Relaxed surfaces of MgC7Si7 (P3m1)

Miller indices refer to the conventional cell with roughly a = 3.1 Å, c = 19.5 Å. A slab's termination, or an adsorbate's site, needn't be the most stable one. Unless it was free, the lattice is the bulk crystal's, which may come from another functional.

A (0001) slab (14 C, 2 Mg and 14 Si atoms), relaxed in r2SCAN with the first 18 atoms held:
30
Lattice="3.0687 0 0 0 5.3151 0 0 0 33.8969" pbc="T T F"
Si 0 1.772 11.962
Si 1.534 4.429 11.962
C 0 1.772 13.858
C 1.534 4.429 13.858
Si 1.534 0.886 14.488
Si 0 3.543 14.488
C 1.534 0.886 16.383
C 0 3.543 16.383
Si 0 1.772 17.013
Si 1.534 4.429 17.013
C 0 1.772 18.908
C 1.534 4.429 18.908
Si 1.534 0.886 19.539
Si 0 3.543 19.539
C 1.534 0.886 21.436
C 0 3.543 21.436
Si 0 1.772 22.072
Si 1.534 4.429 22.072
Mg 0 0.076 7.493
C 0 1.743 8.849
C 1.534 4.468 8.776
Si 0 3.501 9.37
Si 1.534 0.935 9.498
C 0 3.547 11.308
C 1.534 0.883 11.376
Si 0 1.725 24.422
Si 1.534 4.455 24.549
C 1.534 0.908 25.046
C 0 3.493 25.121
Mg 1.534 2.563 26.485

A (11-20) slab (49 C, 7 Mg and 49 Si atoms), relaxed in r2SCAN:
105
Lattice="5.3151 0 0 0 19.5769 0 0 0 23.5261" pbc="T T F"
Mg 2.659 0.05 7.155
C 4.333 1.453 7.235
C 0.798 4.068 7.173
C 4.413 6.616 7.176
C 0.858 9.132 7.175
C 4.461 11.661 7.18
C 0.922 14.175 7.168
C 0.99 18.156 7.236
Si 0.55 2.334 7.388
Si 4.545 4.878 7.359
Si 0.683 7.399 7.358
Si 4.595 9.923 7.358
Si 0.729 12.439 7.371
Si 4.69 14.983 7.404
Si 4.781 17.315 7.396
Mg 0.01 0.036 8.635
Si 3.48 2.259 8.644
Si 1.714 4.759 8.629
Si 3.509 7.292 8.635
Si 1.767 9.815 8.635
Si 3.56 12.347 8.638
Si 1.81 14.908 8.642
Si 1.833 17.298 8.638
C 1.714 1.591 8.691
C 3.471 4.156 8.678
C 1.75 6.66 8.666
C 3.518 9.189 8.667
C 1.803 11.712 8.672
C 3.57 14.255 8.66
C 3.603 17.96 8.675
Mg 2.653 0.019 10.218
C 4.363 1.61 10.243
Si 0.814 2.283 10.239
C 0.839 4.179 10.225
Si 4.38 4.8 10.231
C 4.386 6.7 10.221
Si 0.85 7.314 10.228
C 0.886 9.216 10.219
Si 4.429 9.839 10.229
C 4.435 11.741 10.219
Si 0.901 12.364 10.236
C 0.942 14.257 10.22
Si 4.49 14.906 10.246
Si 4.522 17.297 10.246
C 0.968 17.96 10.233
Mg 5.313 0.021 11.763
C 1.723 1.602 11.763
Si 3.494 2.282 11.763
C 3.487 4.178 11.763
Si 1.718 4.794 11.763
C 1.74 6.694 11.763
Si 3.517 7.313 11.763
C 3.534 9.214 11.763
Si 1.763 9.83 11.763
C 1.788 11.727 11.763
Si 3.564 12.352 11.763
C 3.582 14.246 11.763
Si 1.817 14.899 11.763
Si 1.838 17.288 11.763
C 3.605 17.983 11.763
Mg 2.653 0.019 13.308
C 4.363 1.61 13.283
Si 0.814 2.283 13.287
C 0.839 4.179 13.302
Si 4.38 4.8 13.295
C 4.386 6.7 13.305
Si 0.85 7.314 13.298
C 0.886 9.216 13.307
Si 4.429 9.839 13.297
C 4.435 11.741 13.307
Si 0.901 12.364 13.29
C 0.942 14.257 13.306
Si 4.49 14.906 13.28
Si 4.522 17.297 13.28
C 0.968 17.96 13.293
C 1.714 1.591 14.835
C 3.471 4.156 14.848
Mg 0.01 0.036 14.891
Si 3.48 2.259 14.882
Si 1.714 4.759 14.898
C 1.75 6.66 14.861
Si 3.509 7.292 14.891
C 3.518 9.189 14.859
Si 1.767 9.815 14.892
C 1.803 11.712 14.854
Si 3.56 12.347 14.888
C 3.57 14.255 14.866
Si 1.81 14.908 14.884
Si 1.833 17.298 14.888
C 3.603 17.96 14.851
Si 0.55 2.334 16.138
Si 4.69 14.983 16.123
Si 4.781 17.315 16.13
Si 4.545 4.878 16.167
Si 0.683 7.399 16.168
Si 4.595 9.923 16.168
Si 0.729 12.439 16.155
C 4.333 1.453 16.292
C 4.461 11.661 16.346
C 0.99 18.156 16.29
Mg 2.659 0.05 16.371
C 0.798 4.068 16.353
C 4.413 6.616 16.35
C 0.858 9.132 16.351
C 0.922 14.175 16.358

A (0001) slab (7 C, 1 Mg and 7 Si atoms), relaxed in r2SCAN with the first 7 atoms held:
15
Lattice="3.0687 0 0 -1.5343 2.6576 0 0 0 32.3255" pbc="T T F"
Si 0 1.772 11.962
C 0 1.772 13.858
Si 1.534 0.886 14.488
C 1.534 0.886 16.383
Si 0 1.772 17.013
C 0 1.772 18.908
Si 1.534 0.886 19.539
Mg 0 0 7.07
C 0 1.772 8.787
Si 1.534 0.886 9.442
C 1.534 0.886 11.341
C 1.534 0.886 21.447
Si 0 1.772 22.064
Si 0 1.772 24.561
C 1.534 0.886 24.798

A (01-11) slab (28 C, 4 Mg and 28 Si atoms), relaxed in r2SCAN with the first 26 atoms held:
60
Lattice="3.0687 0 0 -1.5343 19.7564 0 0 0 25.1192" pbc="T T F"
C 0 12.108 10.541
C 1.534 18.427 10.577
Si 0 10.23 10.796
C 1.534 14.732 11.079
Mg 1.534 0.347 11.243
C 0 7.103 11.22
Si 1.534 12.852 11.334
Si 0 5.225 11.475
C 1.534 9.724 11.758
C 0 2.055 11.906
Si 1.534 7.847 12.013
C 1.534 4.722 12.438
Si 1.534 17.972 12.427
Si 1.534 2.845 12.692
Si 1.534 15.6 12.749
C 1.534 12.465 13.174
C 0 18.785 13.21
Si 1.534 10.588 13.429
C 0 15.089 13.712
Mg 0 0.705 13.877
C 1.534 7.461 13.854
Si 0 13.209 13.967
Si 1.534 5.582 14.109
C 0 10.082 14.392
C 1.534 2.412 14.539
Si 0 8.204 14.647
Si 1.534 17.289 7.497
Si 1.534 15.062 7.764
C 0 18.156 7.904
C 1.534 11.693 7.995
Si 1.534 10.005 8.377
C 0 14.32 8.396
Mg 0 0.238 8.529
Si 0 12.42 8.631
C 1.534 6.668 8.671
Si 1.534 4.978 9.062
C 0 9.289 9.077
C 1.534 1.579 9.336
Si 0 7.399 9.308
C 0 4.273 9.767
Si 0 17.651 9.819
Si 0 2.376 10
Si 0 15.276 10.127
C 0 5.077 15.057
Si 0 18.458 15.124
Si 0 3.184 15.304
Si 0 15.96 15.465
C 1.534 19.21 15.801
C 0 12.784 15.875
Si 0 10.894 16.154
C 1.534 15.405 16.255
Si 1.534 13.674 16.36
Mg 1.534 0.893 16.642
C 0 7.736 16.558
Si 0 5.844 16.834
Si 1.534 8.617 17.04
C 1.534 10.347 16.954
C 0 2.644 17.194
C 1.534 5.293 17.635
Si 1.534 3.552 17.665

A (01-12) slab (28 C, 4 Mg and 28 Si atoms), relaxed in r2SCAN with the first 25 atoms held:
60
Lattice="3.0687 0 0 0 20.2856 0 0 0 26.1788" pbc="T T F"
Si 0 10.427 11.05
Si 1.534 13.097 11.243
Si 0 2.655 11.325
Si 1.534 18.315 11.662
C 0 7.382 11.877
C 1.534 10.051 12.07
Si 1.534 16.006 12.289
C 0 19.223 12.334
Si 0 5.553 12.374
Si 1.534 8.222 12.567
Mg 1.534 0.686 12.777
C 1.534 12.953 13.118
C 0 2.465 13.212
C 0 15.624 13.311
C 1.534 5.179 13.393
Si 1.534 11.124 13.615
Si 0 13.793 13.808
Si 1.534 3.351 13.889
Si 0 19.012 14.227
C 1.534 8.078 14.442
C 0 10.747 14.635
Si 1.534 6.249 14.938
Si 0 16.702 14.854
C 1.534 19.92 14.898
Si 0 8.919 15.131
Si 1.534 13.72 7.037
C 1.534 11.621 8.054
C 0 14.121 8.133
Si 1.534 9.942 8.609
Si 0 12.37 8.743
C 1.534 6.674 9.383
C 0 9.338 9.428
Si 0 17.618 9.366
Si 0 15.225 9.624
C 1.534 18.535 9.733
Si 0 7.474 9.927
Si 1.534 5.051 9.999
Mg 0 0.267 10.169
C 0 12.25 10.6
C 1.534 14.93 10.69
C 1.534 1.755 10.766
C 0 4.461 10.801
Mg 0 1.482 15.283
C 1.534 3.172 15.788
C 0 13.62 15.752
C 1.534 16.277 15.764
C 0 5.881 15.949
Si 1.534 14.58 16.101
Si 0 11.794 16.275
Si 0 4.05 16.435
Si 1.534 20.057 16.733
C 0 8.711 17.086
C 1.534 11.349 17.138
C 0 0.413 17.419
Si 1.534 9.649 17.449
Si 0 6.882 17.604
Mg 1.534 2.01 18.087
C 0 3.754 18.393
C 1.534 6.438 18.472
Si 1.534 4.725 18.743
